Relaxed crystal structures

RbCuCl3 (Pbcn), relaxed in r2SCAN+rVV10:
{"group": "Pbcn", "cell": {"a": 6.927, "b": 11.704, "c": 6.082}, "sites": [["Rb", "4c", 0, 0.3361, 0.25], ["Cu", "4a", 0, 0, 0], ["Cl", "4c", 0, 0.8474, 0.25], ["Cl", "8d", 0.2454, 0.0852, 0.1931]]}

Cu2OCl2 (Fddd), relaxed in r2SCAN+rVV10:
{"group": "Fddd", "origin": 2, "cell": {"a": 7.328, "b": 9.682, "c": 9.589}, "sites": [["Cu", "16c", 0, 0, 0], ["O", "8a", 0.125, 0.125, 0.125], ["Cl", "16g", 0.125, 0.125, 0.8236]]}

Ca5Cu2O4Cl6 (I4/mmm), relaxed in r2SCAN+rVV10:
{"group": "I4/mmm", "cell": {"a": 5.382, "c": 21.983}, "sites": [["Ca", "2a", 0, 0, 0], ["Ca", "8g", 0, 0.5, 0.1788], ["Cu", "4e", 0, 0, 0.2519], ["O", "8f", 0.25, 0.25, 0.25], ["Cl", "4c", 0, 0.5, 0], ["Cl", "4e", 0, 0, 0.1246], ["Cl", "4e", 0, 0, 0.3758]]}

Cu3Mo2Cl9 (R32), relaxed in r2SCAN+rVV10:
{"group": "R32", "cell": {"a": 11.427, "c": 9.105}, "sites": [["Mo", "6c", 0, 0, 0.148], ["Cu", "9e", 0.3177, 0, 0.5], ["Cl", "9d", 0.8217, 0, 0], ["Cl", "18f", 0.1803, 0.009, 0.3021]]}

RbCuCl3 (I4/mcm), relaxed in r2SCAN+rVV10:
{"group": "I4/mcm", "cell": {"a": 7.086, "c": 9.394}, "sites": [["Rb", "4a", 0, 0, 0.25], ["Cu", "4d", 0, 0.5, 0], ["Cl", "4b", 0, 0.5, 0.25], ["Cl", "8h", 0.2224, 0.7224, 0]]}

Rb2CuNiCl6 (I4/mmm), relaxed in r2SCAN+rVV10:
{"group": "I4/mmm", "cell": {"a": 6.722, "c": 10.122}, "sites": [["Rb", "4d", 0, 0.5, 0.25], ["Cu", "2a", 0, 0, 0], ["Ni", "2b", 0, 0, 0.5], ["Cl", "8h", 0.2428, 0.2428, 0], ["Cl", "4e", 0, 0, 0.2735]]}

Rb2CuNiCl6 (Cmmm), relaxed in r2SCAN+rVV10:
{"group": "Cmmm", "cell": {"a": 9.48, "b": 10.031, "c": 4.774}, "sites": [["Rb", "4f", 0.25, 0.25, 0.5], ["Cu", "2a", 0, 0, 0], ["Ni", "2b", 0.5, 0, 0], ["Cl", "4g", 0.2403, 0, 0], ["Cl", "4i", 0, 0.2678, 0], ["Cl", "2d", 0, 0, 0.5], ["Cl", "2c", 0.5, 0, 0.5]]}

Rb2CuMnCl6 (I4/mmm), relaxed in r2SCAN+rVV10:
{"group": "I4/mmm", "cell": {"a": 6.847, "c": 10.124}, "sites": [["Rb", "4d", 0, 0.5, 0.25], ["Cu", "2a", 0, 0, 0], ["Mn", "2b", 0, 0, 0.5], ["Cl", "8h", 0.2422, 0.2422, 0], ["Cl", "4e", 0, 0, 0.2653]]}

CuTcOCl3 (Pmmn), relaxed in r2SCAN+rVV10:
{"group": "Pmmn", "origin": 2, "cell": {"a": 3.674, "b": 3.637, "c": 16.54}, "sites": [["Cu", "2b", 0.25, 0.75, -0.001], ["Tc", "2b", 0.25, 0.75, 0.6674], ["O", "2a", 0.25, 0.25, 0.3325], ["Cl", "2a", 0.25, 0.25, 0.091], ["Cl", "2a", 0.25, 0.25, 0.7638], ["Cl", "2a", 0.25, 0.25, 0.5714]]}

CuMo2Cl7 (P-1), relaxed in r2SCAN+rVV10:
{"group": "P-1", "cell": {"a": 5.884, "b": 12.566, "c": 6.252, "alpha": 95.43, "beta": 71.77, "gamma": 99.9}, "sites": [["Mo", "2i", 0.0436, 0.1495, 0.0026], ["Mo", "2i", 0.6746, 0.2722, 0.0049], ["Cu", "2i", 0.667, 0.5696, 0.3631], ["Cl", "2i", 0.8919, 0.2883, 0.2711], ["Cl", "2i", 0.8282, 0.1346, 0.733], ["Cl", "2i", 0.3291, 0.1446, 0.2249], ["Cl", "2i", 0.3888, 0.2728, 0.7709], ["Cl", "2i", 0.7668, 0.0047, 0.2264], ["Cl", "2i", 0.4601, 0.4168, 0.2433], ["Cl", "2i", 0.9288, 0.4148, 0.7746]]}

CuMo2Cl7 (P-1), relaxed in r2SCAN:
{"group": "P-1", "cell": {"a": 6.197, "b": 12.905, "c": 6.333, "alpha": 96.38, "beta": 70.64, "gamma": 103.24}, "sites": [["Mo", "2i", 0.0617, 0.138, 0.0082], ["Mo", "2i", 0.6402, 0.2823, 0.0148], ["Cu", "2i", 0.7024, 0.5777, 0.3302], ["Cl", "2i", 0.885, 0.2795, 0.2464], ["Cl", "2i", 0.8218, 0.1422, 0.7706], ["Cl", "2i", 0.3166, 0.1455, 0.2383], ["Cl", "2i", 0.3833, 0.2738, 0.7762], ["Cl", "2i", 0.7644, 0.0019, 0.2413], ["Cl", "2i", 0.4621, 0.4207, 0.2667], ["Cl", "2i", 0.9162, 0.4186, 0.777]]}

CuMo2Cl7 (P21/m), relaxed in r2SCAN:
{"group": "P2_1/m", "cell": {"a": 6.506, "b": 5.934, "c": 14.052, "beta": 103.87}, "sites": [["Mo", "4f", 0.6495, 0.013, 0.296], ["Cu", "2a", 0, 0, 0], ["Cl", "2e", 0.9552, 0.25, 0.2966], ["Cl", "2e", 0.5604, 0.25, 0.4217], ["Cl", "2e", 0.4268, 0.25, 0.1711], ["Cl", "2e", 0.3565, 0.75, 0.2949], ["Cl", "2e", 0.8577, 0.75, 0.4171], ["Cl", "2e", 0.7388, 0.75, 0.1763], ["Cl", "2e", 0.7709, 0.25, 0.0038]]}

CuMo2Br3Cl4 (P21/m), relaxed in r2SCAN:
{"group": "P2_1/m", "cell": {"a": 6.558, "b": 5.988, "c": 15.13, "beta": 104.95}, "sites": [["Mo", "4f", 0.6435, 0.0138, 0.3096], ["Cu", "2a", 0, 0, 0], ["Cl", "2e", 0.948, 0.25, 0.3145], ["Cl", "2e", 0.5573, 0.25, 0.4264], ["Br", "2e", 0.3974, 0.25, 0.1834], ["Cl", "2e", 0.3549, 0.75, 0.3084], ["Cl", "2e", 0.8529, 0.75, 0.4225], ["Br", "2e", 0.7408, 0.75, 0.1898], ["Br", "2e", 0.7586, 0.25, 0.0185]]}

CuMo2Cl7 (P21/m), relaxed in r2SCAN+rVV10:
{"group": "P2_1/m", "cell": {"a": 6.267, "b": 5.893, "c": 13.411, "beta": 103.98}, "sites": [["Mo", "4f", 0.6498, 0.0136, 0.2952], ["Cu", "2a", 0, 0, 0], ["Cl", "2e", 0.9678, 0.25, 0.2959], ["Cl", "2e", 0.5567, 0.25, 0.4271], ["Cl", "2e", 0.4139, 0.25, 0.1651], ["Cl", "2e", 0.3451, 0.75, 0.2934], ["Cl", "2e", 0.8669, 0.75, 0.4221], ["Cl", "2e", 0.7458, 0.75, 0.1706], ["Cl", "2e", 0.761, 0.25, 0.0037]]}
